Relaxed crystal structures

ScS (P-6m2), relaxed in r2SCAN:
{"group": "P-6m2", "cell": {"a": 3.517, "c": 3.398}, "sites": [["Sc", "1a", 0, 0, 0], ["S", "1d", "1/3", "2/3", 0.5]]}

CoS (P4/nmm), relaxed in PBEsol:
{"group": "P4/nmm", "origin": 1, "cell": {"a": 3.56, "c": 4.835}, "sites": [["Co", "2a", 0, 0, 0], ["S", "2c", 0, 0.5, 0.2506]]}

NS (Cmc21), relaxed in r2SCAN:
{"group": "Cmc2_1", "cell": {"a": 6.855, "b": 4.981, "c": 4.492}, "sites": [["S", "4a", 0, 0.1698, 0], ["N", "4a", 0, 0.1248, 0.3515]]}

TiS (P63/mmc), relaxed in r2SCAN:
{"group": "P6_3/mmc", "cell": {"a": 3.313, "c": 6.418}, "sites": [["S", "2a", 0, 0, 0], ["Ti", "2c", "1/3", "2/3", 0.25]]}

ScS (P63/mmc), relaxed in r2SCAN:
{"group": "P6_3/mmc", "cell": {"a": 3.585, "c": 6.422}, "sites": [["S", "2a", 0, 0, 0], ["Sc", "2c", "1/3", "2/3", 0.25]]}
